Relaxed structures from a DFT study of the aqueous equilibrium [Co(H2O)6]²⁺ + C4H5NO4²⁻ ⇌ [Co(C4H5NO4)(H2O)3] + 3 H2O; ligand, in any protonation state: iminodiacetate

They can include metastable forms and fragments. Learned potentials proposed many of the starting structures.

A dissolved species (4 C, 1 Co, 11 H, 1 N and 7 O atoms, quartet), relaxed in B3LYP-D4 in a continuum of water:
24
pbc="F F F"
Co 0.075 0.505 -0.676
N 0.141 -1.027 0.842
C 0.678 -0.404 2.064
C 0.511 1.119 2.102
O 0.337 1.712 0.983
O 0.607 1.699 3.201
C -1.217 -1.584 0.962
C -2.315 -0.661 0.423
O -1.957 0.254 -0.394
O -3.494 -0.882 0.763
H 0.774 -1.771 0.551
H 0.239 -0.842 2.973
H 1.763 -0.587 2.102
H -1.273 -2.503 0.357
H -1.453 -1.862 2.001
O 2.207 0.548 -1.036
O -0.216 2.195 -1.966
O 0.015 -0.854 -2.354
H 0.574 2.737 -2.124
H 2.49 0.936 -1.88
H -0.851 -1.276 -2.473
H -0.571 1.996 -2.847
H 0.24 -0.48 -3.22
H 2.699 1.032 -0.353

A dissolved species (4 C, 1 Co, 9 H, 1 N and 6 O atoms, quartet), relaxed in B3LYP-D4 in a continuum of water:
21
pbc="F F F"
Co 0.444 0.559 -0.812
N -0.712 -0.643 0.575
C 0.195 -1.661 1.116
C 1.653 -1.189 1.093
O 1.929 -0.216 0.298
O 2.493 -1.774 1.793
C -1.244 0.31 1.559
C -1.473 1.694 0.948
O -0.781 1.978 -0.099
O -2.257 2.483 1.497
H -1.487 -1.096 0.091
H 0.147 -2.554 0.473
H -0.074 -1.975 2.137
H -2.171 -0.049 2.033
H -0.5 0.452 2.36
O 1.641 1.839 -1.967
O -0.16 -0.636 -2.402
H 2.326 1.421 -2.513
H 1.175 2.452 -2.559
H -0.976 -1.159 -2.334
H -0.168 -0.236 -3.287

A dissolved species (4 C, 1 Co, 13 H, 1 N and 8 O atoms, quartet), relaxed in B3LYP-D4 in a continuum of water:
27
pbc="F F F"
Co 0.358 -0.409 -0.927
N -0.031 1.054 0.638
C 0.11 0.826 2.089
C -0.726 -0.335 2.656
O -0.611 -1.477 2.092
O -1.432 -0.113 3.66
C -1.309 1.678 0.262
C -1.443 1.792 -1.259
O -0.671 1.051 -1.964
O -2.291 2.572 -1.729
H 0.71 1.716 0.393
H -0.139 1.743 2.646
H 1.166 0.583 2.285
H -1.433 2.674 0.718
H -2.139 1.047 0.618
O 1.353 -1.806 0.338
O 2.24 0.526 -1.394
O -1.466 -1.481 -0.448
O 0.574 -1.672 -2.638
H 2.157 1.344 -1.912
H 0.756 -2.605 -2.442
H -1.485 -2.372 -0.829
H 2.235 -1.536 0.635
H 2.87 -0.026 -1.885
H 0.755 -1.763 1.138
H -1.371 -1.61 0.528
H 1.263 -1.402 -3.267

A dissolved species (4 C, 1 Co, 11 H, 1 N and 7 O atoms, quartet), relaxed in B3LYP-D4 in a continuum of water:
24
pbc="F F F"
Co -0.761 -0.023 0.462
N 0.927 -0.114 -0.881
C 2.053 -0.693 -0.13
C 1.904 -0.585 1.391
O 0.725 -0.396 1.848
O 2.918 -0.738 2.098
C 1.144 1.249 -1.395
C 0.555 2.346 -0.503
O -0.372 2 0.307
O 0.964 3.514 -0.649
H 0.708 -0.727 -1.665
H 2.103 -1.771 -0.351
H 3.016 -0.253 -0.434
H 0.629 1.342 -2.365
H 2.212 1.455 -1.57
O -2.246 0.275 1.978
O -1.209 -2.139 0.381
O -2.299 0.199 -1.053
H -2.082 -2.401 0.715
H -1.988 0.604 -1.879
H -2.515 -0.521 2.465
H -3.074 0.681 1.675
H -0.572 -2.681 0.875
H -2.741 -0.622 -1.321

A dissolved species with 12 outer waters (4 C, 1 Co, 35 H, 1 N and 19 O atoms, quartet), relaxed in B3LYP-D4 in a continuum of water:
60
pbc="F F F"
Co -0.252 0.417 -0.039
N 1.646 0.386 -1.073
C 2.616 -0.202 -0.145
C 2.313 0.183 1.301
O 1.155 0.648 1.549
O 3.195 -0.013 2.171
C 1.978 1.747 -1.524
C 0.774 2.685 -1.546
O -0.247 2.334 -0.868
O 0.866 3.753 -2.188
H 1.551 -0.216 -1.891
H 2.544 -1.298 -0.2
H 3.656 0.07 -0.386
H 2.45 1.74 -2.518
H 2.701 2.202 -0.828
O -1.868 0.905 1.197
O -0.245 -1.685 0.364
O -1.705 -0.082 -1.634
H -1.125 -2.08 0.162
H -2.453 0.554 -1.531
H -2.005 0.318 1.987
H -2.714 1.011 0.718
H -0.014 -1.964 1.287
H -2.105 -0.961 -1.426
O -1.867 -0.554 3.463
H -1.231 0.096 3.839
H -1.296 -1.331 3.278
O 0.255 1.124 4.081
H 0.621 1.063 3.162
H 0.266 2.063 4.316
O 0.124 -0.68 -3.599
H -0.626 -0.383 -3.033
H -0.268 -0.897 -4.458
O 0.167 -2.437 2.922
H 0.871 -2.016 3.485
H 0.187 -3.384 3.124
O -2.556 -2.543 -0.778
H -3.428 -2.756 -0.415
H -2.273 -3.316 -1.334
O 0.826 -2.876 -2
H 0.592 -2.491 -1.128
H 0.619 -2.154 -2.636
O -2.434 3.94 -0.682
H -1.608 3.394 -0.672
H -2.289 4.508 -1.47
O -3.711 1.575 -0.808
H -3.412 2.522 -0.843
H -4.649 1.567 -1.047
O -1.373 -4.483 -2.246
H -0.528 -3.961 -2.234
H -1.632 -4.526 -3.179
O 1.988 -1.074 4.413
H 2.527 -0.704 3.673
H 1.394 -0.326 4.625
O 5.504 -1.396 1.617
H 4.662 -0.903 1.777
H 5.24 -2.162 1.088
O -1.296 5.299 -2.858
H -0.514 4.733 -2.633
H -1.562 5.017 -3.746
